Relaxed structures from a DFT study of these cases:
- 1,2-ethanedithiol adsorbed on bare TiN(100)
- the reaction ethanedithiol → C2H5S2* + H* (by S-H scission, with the H going to the surface's N; ethanedithiol = 1,2-ethanedithiol) on bare TiN(100)
- the reaction ethanedithiol → C2H5S2* + H* (by S-H scission, on the surface's metal atoms; ethanedithiol = 1,2-ethanedithiol) on bare TiN(100)

They can include metastable forms and reference structures, such as a clean host or a free molecule. Learned potentials proposed many of the starting structures, and made any amorphous part.

A slab (C2H6N52S2Ti52), relaxed in r2SCAN+rVV10 with the first 52 atoms held:
114
Lattice="10.77 0 0 0 10.77 0 0 0 25" pbc="T T F"
N 0 0 6
Ti 2.071 0.414 6
N 4.142 0.828 6
Ti 6.214 1.243 6
N 8.285 1.657 6
Ti 10.356 2.071 6
N 1.657 2.485 6
Ti 3.728 2.9 6
N 5.799 3.314 6
Ti 7.87 3.728 6
N 9.942 4.142 6
Ti 1.243 4.557 6
N 3.314 4.971 6
Ti 5.385 5.385 6
N 7.456 5.799 6
Ti 9.527 6.214 6
N 0.828 6.628 6
Ti 2.9 7.042 6
N 4.971 7.456 6
Ti 7.042 7.87 6
N 9.113 8.285 6
Ti 0.414 8.699 6
N 2.485 9.113 6
Ti 4.557 9.527 6
N 6.628 9.942 6
Ti 8.699 10.356 6
Ti 0 0 8.112
N 2.071 0.414 8.112
Ti 4.142 0.828 8.112
N 6.214 1.243 8.112
Ti 8.285 1.657 8.112
N 10.356 2.071 8.112
Ti 1.657 2.485 8.112
N 3.728 2.9 8.112
Ti 5.799 3.314 8.112
N 7.87 3.728 8.112
Ti 9.942 4.142 8.112
N 1.243 4.557 8.112
Ti 3.314 4.971 8.112
N 5.385 5.385 8.112
Ti 7.456 5.799 8.112
N 9.527 6.214 8.112
Ti 0.828 6.628 8.112
N 2.9 7.042 8.112
Ti 4.971 7.456 8.112
N 7.042 7.87 8.112
Ti 9.113 8.285 8.112
N 0.414 8.699 8.112
Ti 2.485 9.113 8.112
N 4.557 9.527 8.112
Ti 6.628 9.942 8.112
N 8.699 10.356 8.112
Ti 2.071 0.414 10.219
N 4.14 0.831 10.241
Ti 6.212 1.243 10.226
N 8.284 1.659 10.238
Ti 10.356 2.074 10.223
N 1.656 2.489 10.243
Ti 3.725 2.915 10.237
N 5.797 3.314 10.24
Ti 7.865 3.73 10.222
N 9.944 4.144 10.24
N 3.313 4.971 10.238
Ti 5.366 5.381 10.237
N 7.457 5.8 10.245
Ti 9.547 6.216 10.233
N 0.829 6.626 10.237
Ti 2.885 7.023 10.248
N 4.968 7.454 10.242
Ti 7.047 7.869 10.22
N 9.116 8.284 10.24
Ti 0.419 8.682 10.239
N 2.487 9.109 10.244
Ti 4.556 9.524 10.222
N 6.628 9.941 10.238
Ti 8.701 10.357 10.224
N 0.002 10.767 10.242
Ti 1.258 4.575 10.251
Ti 4.144 0.828 12.234
Ti 8.287 1.656 12.233
Ti 1.653 2.473 12.233
Ti 5.805 3.31 12.236
Ti 9.934 4.139 12.228
Ti 7.455 5.8 12.235
Ti 4.978 7.466 12.23
Ti 9.105 8.288 12.232
Ti 2.491 9.122 12.237
Ti 6.627 9.945 12.233
Ti 0 10.768 12.235
Ti 3.313 4.959 12.305
Ti 0.831 6.633 12.304
N 2.071 0.414 12.393
N 6.216 1.242 12.393
N 10.353 2.07 12.397
N 3.732 2.884 12.389
N 7.87 3.726 12.39
N 1.232 4.542 12.382
N 5.4 5.389 12.386
N 9.515 6.211 12.388
N 2.913 7.056 12.378
N 7.042 7.874 12.392
N 0.411 8.712 12.395
N 4.56 9.53 12.392
N 8.698 10.357 12.391
H 0.744 4.336 14.76
S 3.735 5.029 14.966
S 0.84 6.722 14.992
H 3.729 6.372 15.088
H 10.279 6.832 15.161
C 0.97 4.999 15.597
C 2.359 4.713 16.133
H 2.439 3.65 16.369
H 0.236 4.862 16.392
H 2.567 5.278 17.042

A slab (C2H6N52S2Ti52), relaxed in r2SCAN+rVV10 with the first 52 atoms held:
114
Lattice="10.77 0 0 0 10.77 0 0 0 25" pbc="T T F"
N 0 0 6
Ti 2.071 0.414 6
N 4.142 0.828 6
Ti 6.214 1.243 6
N 8.285 1.657 6
Ti 10.356 2.071 6
N 1.657 2.485 6
Ti 3.728 2.9 6
N 5.799 3.314 6
Ti 7.87 3.728 6
N 9.942 4.142 6
Ti 1.243 4.557 6
N 3.314 4.971 6
Ti 5.385 5.385 6
N 7.456 5.799 6
Ti 9.527 6.214 6
N 0.828 6.628 6
Ti 2.9 7.042 6
N 4.971 7.456 6
Ti 7.042 7.87 6
N 9.113 8.285 6
Ti 0.414 8.699 6
N 2.485 9.113 6
Ti 4.557 9.527 6
N 6.628 9.942 6
Ti 8.699 10.356 6
Ti 0 0 8.112
N 2.071 0.414 8.112
Ti 4.142 0.828 8.112
N 6.214 1.243 8.112
Ti 8.285 1.657 8.112
N 10.356 2.071 8.112
Ti 1.657 2.485 8.112
N 3.728 2.9 8.112
Ti 5.799 3.314 8.112
N 7.87 3.728 8.112
Ti 9.942 4.142 8.112
N 1.243 4.557 8.112
Ti 3.314 4.971 8.112
N 5.385 5.385 8.112
Ti 7.456 5.799 8.112
N 9.527 6.214 8.112
Ti 0.828 6.628 8.112
N 2.9 7.042 8.112
Ti 4.971 7.456 8.112
N 7.042 7.87 8.112
Ti 9.113 8.285 8.112
N 0.414 8.699 8.112
Ti 2.485 9.113 8.112
N 4.557 9.527 8.112
Ti 6.628 9.942 8.112
N 8.699 10.356 8.112
Ti 2.072 0.415 10.219
N 4.146 0.829 10.244
N 8.283 1.656 10.237
Ti 10.339 2.067 10.24
N 1.654 2.483 10.242
Ti 3.731 2.899 10.222
N 5.802 3.312 10.24
Ti 7.873 3.708 10.233
N 9.941 4.14 10.24
Ti 1.244 4.555 10.224
N 3.315 4.97 10.239
Ti 5.387 5.391 10.222
N 7.457 5.799 10.245
Ti 9.526 6.209 10.221
N 0.828 6.627 10.239
Ti 2.9 7.043 10.226
N 4.972 7.458 10.24
Ti 7.039 7.89 10.237
N 9.111 8.288 10.242
Ti 0.411 8.699 10.222
N 2.488 9.115 10.241
Ti 4.571 9.53 10.236
N 6.629 9.943 10.238
Ti 8.68 10.37 10.247
N 10.767 10.769 10.244
Ti 6.232 1.228 10.251
Ti 4.131 0.833 12.233
Ti 1.656 2.485 12.235
Ti 5.796 3.321 12.228
Ti 9.946 4.15 12.232
Ti 3.313 4.968 12.233
Ti 7.457 5.8 12.235
Ti 0.832 6.628 12.233
Ti 4.967 7.45 12.236
Ti 9.124 8.278 12.23
Ti 2.486 9.111 12.233
Ti 0.01 10.765 12.237
Ti 8.289 1.654 12.303
Ti 6.616 9.943 12.304
N 2.071 0.415 12.393
N 6.199 1.253 12.384
N 10.369 2.075 12.395
N 3.727 2.902 12.397
N 7.869 3.74 12.389
N 1.244 4.557 12.391
N 5.384 5.385 12.39
N 9.531 6.213 12.392
N 2.899 7.04 12.392
N 7.046 7.855 12.386
N 0.417 8.696 12.392
N 4.541 9.523 12.388
N 8.713 10.343 12.377
H 5.998 1.741 14.764
S 8.383 1.629 14.989
S 6.668 9.516 14.962
H 8.01 9.493 15.092
H 8.507 2.959 15.164
C 6.662 1.51 15.6
C 6.368 0.122 16.134
H 5.306 0.049 16.375
H 6.531 2.244 16.396
H 6.936 10.677 17.04

A slab (C2H6N52S2Ti52), relaxed in r2SCAN+rVV10 with the first 52 atoms held:
114
Lattice="10.77 0 0 0 10.77 0 0 0 25" pbc="T T F"
N 0 0 6
Ti 2.071 0.414 6
N 4.142 0.828 6
Ti 6.214 1.243 6
N 8.285 1.657 6
Ti 10.356 2.071 6
N 1.657 2.485 6
Ti 3.728 2.9 6
N 5.799 3.314 6
Ti 7.87 3.728 6
N 9.942 4.142 6
Ti 1.243 4.557 6
N 3.314 4.971 6
Ti 5.385 5.385 6
N 7.456 5.799 6
Ti 9.527 6.214 6
N 0.828 6.628 6
Ti 2.9 7.042 6
N 4.971 7.456 6
Ti 7.042 7.87 6
N 9.113 8.285 6
Ti 0.414 8.699 6
N 2.485 9.113 6
Ti 4.557 9.527 6
N 6.628 9.942 6
Ti 8.699 10.356 6
Ti 0 0 8.112
N 2.071 0.414 8.112
Ti 4.142 0.828 8.112
N 6.214 1.243 8.112
Ti 8.285 1.657 8.112
N 10.356 2.071 8.112
Ti 1.657 2.485 8.112
N 3.728 2.9 8.112
Ti 5.799 3.314 8.112
N 7.87 3.728 8.112
Ti 9.942 4.142 8.112
N 1.243 4.557 8.112
Ti 3.314 4.971 8.112
N 5.385 5.385 8.112
Ti 7.456 5.799 8.112
N 9.527 6.214 8.112
Ti 0.828 6.628 8.112
N 2.9 7.042 8.112
Ti 4.971 7.456 8.112
N 7.042 7.87 8.112
Ti 9.113 8.285 8.112
N 0.414 8.699 8.112
Ti 2.485 9.113 8.112
N 4.557 9.527 8.112
Ti 6.628 9.942 8.112
N 8.699 10.356 8.112
Ti 2.055 0.412 10.235
N 4.14 0.828 10.24
Ti 6.217 1.244 10.222
N 8.287 1.655 10.243
Ti 10.359 2.051 10.238
N 1.656 2.484 10.24
Ti 3.727 2.9 10.225
N 5.799 3.314 10.239
Ti 7.871 3.732 10.222
N 9.941 4.142 10.243
Ti 1.241 4.552 10.222
N 3.312 4.971 10.238
Ti 5.384 5.387 10.224
N 7.457 5.801 10.24
Ti 9.525 6.23 10.23
N 0.827 6.63 10.241
Ti 2.897 7.041 10.221
N 4.973 7.458 10.241
Ti 7.055 7.874 10.236
N 9.114 8.286 10.241
N 2.482 9.112 10.244
Ti 4.556 9.527 10.22
N 6.631 9.943 10.242
N 10.769 10.768 10.239
Ti 0.398 8.713 10.252
Ti 8.716 10.345 10.251
Ti 4.141 0.832 12.232
Ti 8.272 1.67 12.231
Ti 1.663 2.495 12.235
Ti 5.794 3.314 12.233
Ti 9.94 4.147 12.234
Ti 3.315 4.974 12.233
Ti 7.452 5.791 12.235
Ti 0.833 6.621 12.23
Ti 4.973 7.455 12.235
Ti 2.497 9.108 12.233
Ti 6.612 9.948 12.232
Ti 0.015 0.003 12.303
Ti 9.108 8.259 12.294
N 2.087 0.419 12.378
N 6.21 1.246 12.391
N 10.35 2.087 12.387
N 3.728 2.902 12.392
N 7.867 3.729 12.393
N 1.244 4.557 12.39
N 5.383 5.385 12.391
N 9.529 6.199 12.382
N 2.901 7.04 12.395
N 7.029 7.869 12.387
N 0.425 8.688 12.39
N 4.557 9.528 12.392
N 8.685 10.369 12.391
H 8.839 9.627 14.469
H 0.54 8.368 14.785
S 0.146 0.55 14.962
S 8.935 8.418 15.084
H 9.635 0.901 15.185
C 10.662 8.596 15.634
C 0.231 9.962 16.194
H 0.034 7.835 16.405
H 1.269 9.962 16.535
H 10.368 10.234 17.039

A slab (C2H6N52S2Ti52), relaxed in r2SCAN+rVV10 with the first 52 atoms held:
114
Lattice="10.77 0 0 0 10.77 0 0 0 25" pbc="T T F"
N 0 0 6
Ti 2.071 0.414 6
N 4.142 0.828 6
Ti 6.214 1.243 6
N 8.285 1.657 6
Ti 10.356 2.071 6
N 1.657 2.485 6
Ti 3.728 2.9 6
N 5.799 3.314 6
Ti 7.87 3.728 6
N 9.942 4.142 6
Ti 1.243 4.557 6
N 3.314 4.971 6
Ti 5.385 5.385 6
N 7.456 5.799 6
Ti 9.527 6.214 6
N 0.828 6.628 6
Ti 2.9 7.042 6
N 4.971 7.456 6
Ti 7.042 7.87 6
N 9.113 8.285 6
Ti 0.414 8.699 6
N 2.485 9.113 6
Ti 4.557 9.527 6
N 6.628 9.942 6
Ti 8.699 10.356 6
Ti 0 0 8.112
N 2.071 0.414 8.112
Ti 4.142 0.828 8.112
N 6.214 1.243 8.112
Ti 8.285 1.657 8.112
N 10.356 2.071 8.112
Ti 1.657 2.485 8.112
N 3.728 2.9 8.112
Ti 5.799 3.314 8.112
N 7.87 3.728 8.112
Ti 9.942 4.142 8.112
N 1.243 4.557 8.112
Ti 3.314 4.971 8.112
N 5.385 5.385 8.112
Ti 7.456 5.799 8.112
N 9.527 6.214 8.112
Ti 0.828 6.628 8.112
N 2.9 7.042 8.112
Ti 4.971 7.456 8.112
N 7.042 7.87 8.112
Ti 9.113 8.285 8.112
N 0.414 8.699 8.112
Ti 2.485 9.113 8.112
N 4.557 9.527 8.112
Ti 6.628 9.942 8.112
N 8.699 10.356 8.112
Ti 2.072 0.411 10.221
N 4.142 0.827 10.239
Ti 6.214 1.241 10.226
N 8.286 1.655 10.24
Ti 10.356 2.07 10.219
N 1.655 2.488 10.241
Ti 3.726 2.899 10.224
N 5.799 3.314 10.239
Ti 7.869 3.732 10.221
N 9.941 4.146 10.243
Ti 1.24 4.573 10.237
N 3.313 4.971 10.24
Ti 5.38 5.386 10.222
N 7.459 5.801 10.244
Ti 9.54 6.232 10.248
N 0.826 6.628 10.239
Ti 2.879 7.038 10.234
N 4.971 7.456 10.243
Ti 7.063 7.873 10.239
N 9.115 8.284 10.239
N 2.484 9.111 10.241
Ti 4.562 9.525 10.221
N 6.63 9.94 10.24
Ti 8.701 10.341 10.235
N 0.001 10.766 10.244
Ti 0.401 8.68 10.252
Ti 0.004 0.01 12.233
Ti 4.14 0.83 12.234
Ti 8.283 1.658 12.232
Ti 1.657 2.485 12.235
Ti 5.799 3.309 12.234
Ti 9.936 4.132 12.233
Ti 3.321 4.966 12.236
Ti 7.448 5.787 12.233
Ti 4.969 7.454 12.235
Ti 2.494 9.119 12.23
Ti 6.621 9.947 12.235
Ti 0.842 6.626 12.303
Ti 9.113 8.294 12.303
N 2.073 0.417 12.396
N 6.212 1.243 12.393
N 10.355 2.072 12.392
N 3.729 2.898 12.391
N 7.867 3.724 12.391
N 1.245 4.542 12.388
N 5.385 5.381 12.393
N 9.515 6.2 12.383
N 2.915 7.044 12.387
N 7.027 7.865 12.389
N 0.425 8.711 12.389
N 4.557 9.529 12.39
N 8.695 10.372 12.377
H 10.235 6.192 14.837
H 0.751 8.848 14.773
S 0.773 6.47 15.012
S 8.585 8.417 14.956
H 8.207 7.139 15.162
C 0.55 8.181 15.615
C 9.947 8.47 16.186
H 1.307 8.334 16.387
H 9.934 9.491 16.571
H 9.689 7.799 17.006

A slab (C2H6N52S2Ti52), relaxed in r2SCAN+rVV10 with the first 52 atoms held:
114
Lattice="10.77 0 0 0 10.77 0 0 0 25" pbc="T T F"
N 0 0 6
Ti 2.071 0.414 6
N 4.142 0.828 6
Ti 6.214 1.243 6
N 8.285 1.657 6
Ti 10.356 2.071 6
N 1.657 2.485 6
Ti 3.728 2.9 6
N 5.799 3.314 6
Ti 7.87 3.728 6
N 9.942 4.142 6
Ti 1.243 4.557 6
N 3.314 4.971 6
Ti 5.385 5.385 6
N 7.456 5.799 6
Ti 9.527 6.214 6
N 0.828 6.628 6
Ti 2.9 7.042 6
N 4.971 7.456 6
Ti 7.042 7.87 6
N 9.113 8.285 6
Ti 0.414 8.699 6
N 2.485 9.113 6
Ti 4.557 9.527 6
N 6.628 9.942 6
Ti 8.699 10.356 6
Ti 0 0 8.112
N 2.071 0.414 8.112
Ti 4.142 0.828 8.112
N 6.214 1.243 8.112
Ti 8.285 1.657 8.112
N 10.356 2.071 8.112
Ti 1.657 2.485 8.112
N 3.728 2.9 8.112
Ti 5.799 3.314 8.112
N 7.87 3.728 8.112
Ti 9.942 4.142 8.112
N 1.243 4.557 8.112
Ti 3.314 4.971 8.112
N 5.385 5.385 8.112
Ti 7.456 5.799 8.112
N 9.527 6.214 8.112
Ti 0.828 6.628 8.112
N 2.9 7.042 8.112
Ti 4.971 7.456 8.112
N 7.042 7.87 8.112
Ti 9.113 8.285 8.112
N 0.414 8.699 8.112
Ti 2.485 9.113 8.112
N 4.557 9.527 8.112
Ti 6.628 9.942 8.112
N 8.699 10.356 8.112
Ti 2.072 0.411 10.22
N 4.142 0.827 10.239
Ti 6.215 1.242 10.225
N 8.286 1.654 10.24
Ti 10.355 2.071 10.219
N 1.655 2.488 10.243
Ti 3.728 2.898 10.224
N 5.799 3.315 10.239
Ti 7.869 3.732 10.222
N 9.94 4.146 10.243
Ti 1.24 4.574 10.243
N 3.313 4.972 10.241
Ti 5.381 5.387 10.221
N 7.458 5.802 10.242
Ti 9.539 6.231 10.248
N 0.827 6.628 10.244
Ti 2.882 7.04 10.233
N 4.971 7.457 10.242
Ti 7.062 7.874 10.236
N 9.115 8.284 10.238
N 2.482 9.111 10.245
Ti 4.561 9.526 10.223
N 6.63 9.941 10.241
Ti 8.703 10.339 10.237
N 0.001 10.766 10.242
Ti 0.401 8.68 10.251
Ti 0.004 0.009 12.232
Ti 4.141 0.831 12.234
Ti 8.283 1.655 12.234
Ti 1.656 2.482 12.235
Ti 5.8 3.311 12.234
Ti 9.934 4.133 12.232
Ti 3.323 4.97 12.235
Ti 7.448 5.793 12.231
Ti 4.973 7.458 12.233
Ti 2.496 9.119 12.236
Ti 6.621 9.945 12.236
Ti 0.837 6.631 12.308
Ti 9.098 8.286 12.306
N 2.073 0.418 12.392
N 6.212 1.244 12.391
N 10.355 2.069 12.39
N 3.73 2.899 12.391
N 7.868 3.726 12.394
N 1.246 4.541 12.379
N 5.384 5.382 12.39
N 9.519 6.2 12.387
N 2.913 7.047 12.376
N 7.026 7.867 12.389
N 0.425 8.715 12.383
N 4.556 9.53 12.392
N 8.695 10.371 12.384
H 0.86 4.918 14.746
H 10.57 8.569 14.772
H 9.037 6.065 14.909
S 1.202 6.192 15.041
S 9.239 8.459 14.975
C 9.295 6.778 15.696
C 10.65 6.448 16.291
H 8.528 6.756 16.472
H 10.593 5.534 16.884
H 0.228 7.25 16.945

A slab (C2H6N52S2Ti52), relaxed in r2SCAN+rVV10 with the first 52 atoms held:
114
Lattice="10.77 0 0 0 10.77 0 0 0 25" pbc="T T F"
N 0 0 6
Ti 2.071 0.414 6
N 4.142 0.828 6
Ti 6.214 1.243 6
N 8.285 1.657 6
Ti 10.356 2.071 6
N 1.657 2.485 6
Ti 3.728 2.9 6
N 5.799 3.314 6
Ti 7.87 3.728 6
N 9.942 4.142 6
Ti 1.243 4.557 6
N 3.314 4.971 6
Ti 5.385 5.385 6
N 7.456 5.799 6
Ti 9.527 6.214 6
N 0.828 6.628 6
Ti 2.9 7.042 6
N 4.971 7.456 6
Ti 7.042 7.87 6
N 9.113 8.285 6
Ti 0.414 8.699 6
N 2.485 9.113 6
Ti 4.557 9.527 6
N 6.628 9.942 6
Ti 8.699 10.356 6
Ti 0 0 8.112
N 2.071 0.414 8.112
Ti 4.142 0.828 8.112
N 6.214 1.243 8.112
Ti 8.285 1.657 8.112
N 10.356 2.071 8.112
Ti 1.657 2.485 8.112
N 3.728 2.9 8.112
Ti 5.799 3.314 8.112
N 7.87 3.728 8.112
Ti 9.942 4.142 8.112
N 1.243 4.557 8.112
Ti 3.314 4.971 8.112
N 5.385 5.385 8.112
Ti 7.456 5.799 8.112
N 9.527 6.214 8.112
Ti 0.828 6.628 8.112
N 2.9 7.042 8.112
Ti 4.971 7.456 8.112
N 7.042 7.87 8.112
Ti 9.113 8.285 8.112
N 0.414 8.699 8.112
Ti 2.485 9.113 8.112
N 4.557 9.527 8.112
Ti 6.628 9.942 8.112
N 8.699 10.356 8.112
N 0 0.001 10.245
Ti 2.054 0.428 10.248
N 4.138 0.828 10.241
Ti 6.213 1.243 10.219
N 8.288 1.658 10.245
N 1.656 2.483 10.238
Ti 3.711 2.896 10.237
N 5.797 3.313 10.24
Ti 7.874 3.729 10.221
N 9.945 4.139 10.242
Ti 1.247 4.537 10.233
N 3.314 4.969 10.241
Ti 5.386 5.384 10.225
N 7.457 5.799 10.239
Ti 9.528 6.216 10.221
N 0.829 6.627 10.245
Ti 2.898 7.037 10.223
N 4.97 7.456 10.239
Ti 7.041 7.871 10.224
N 9.113 8.287 10.241
Ti 0.412 8.717 10.238
N 2.484 9.116 10.243
Ti 4.554 9.528 10.221
N 6.63 9.943 10.24
Ti 8.713 10.359 10.236
Ti 10.373 2.057 10.253
Ti 4.154 0.825 12.231
Ti 8.272 1.661 12.236
Ti 5.797 3.316 12.233
Ti 9.935 4.149 12.232
Ti 3.319 4.977 12.236
Ti 7.454 5.798 12.234
Ti 0.831 6.623 12.235
Ti 4.973 7.458 12.234
Ti 9.107 8.279 12.235
Ti 2.494 9.107 12.232
Ti 6.627 9.942 12.234
Ti 10.76 0.003 12.308
Ti 1.671 2.492 12.305
N 2.085 0.407 12.386
N 6.213 1.243 12.393
N 10.339 2.081 12.384
N 3.745 2.904 12.389
N 7.868 3.731 12.39
N 1.241 4.571 12.384
N 5.387 5.387 12.392
N 9.525 6.214 12.39
N 2.903 7.041 12.391
N 7.041 7.87 12.39
N 0.417 8.684 12.377
N 4.558 9.526 12.395
N 8.684 10.355 12.378
H 0.602 9.179 14.731
H 0.205 2.192 14.782
H 2.577 0.46 14.889
S 1.479 2.595 14.983
S 10.583 10.232 15.04
C 2.073 1.014 15.685
C 0.955 0.185 16.284
H 2.798 1.278 16.457
H 1.366 10.122 16.857
H 0.339 0.782 16.957
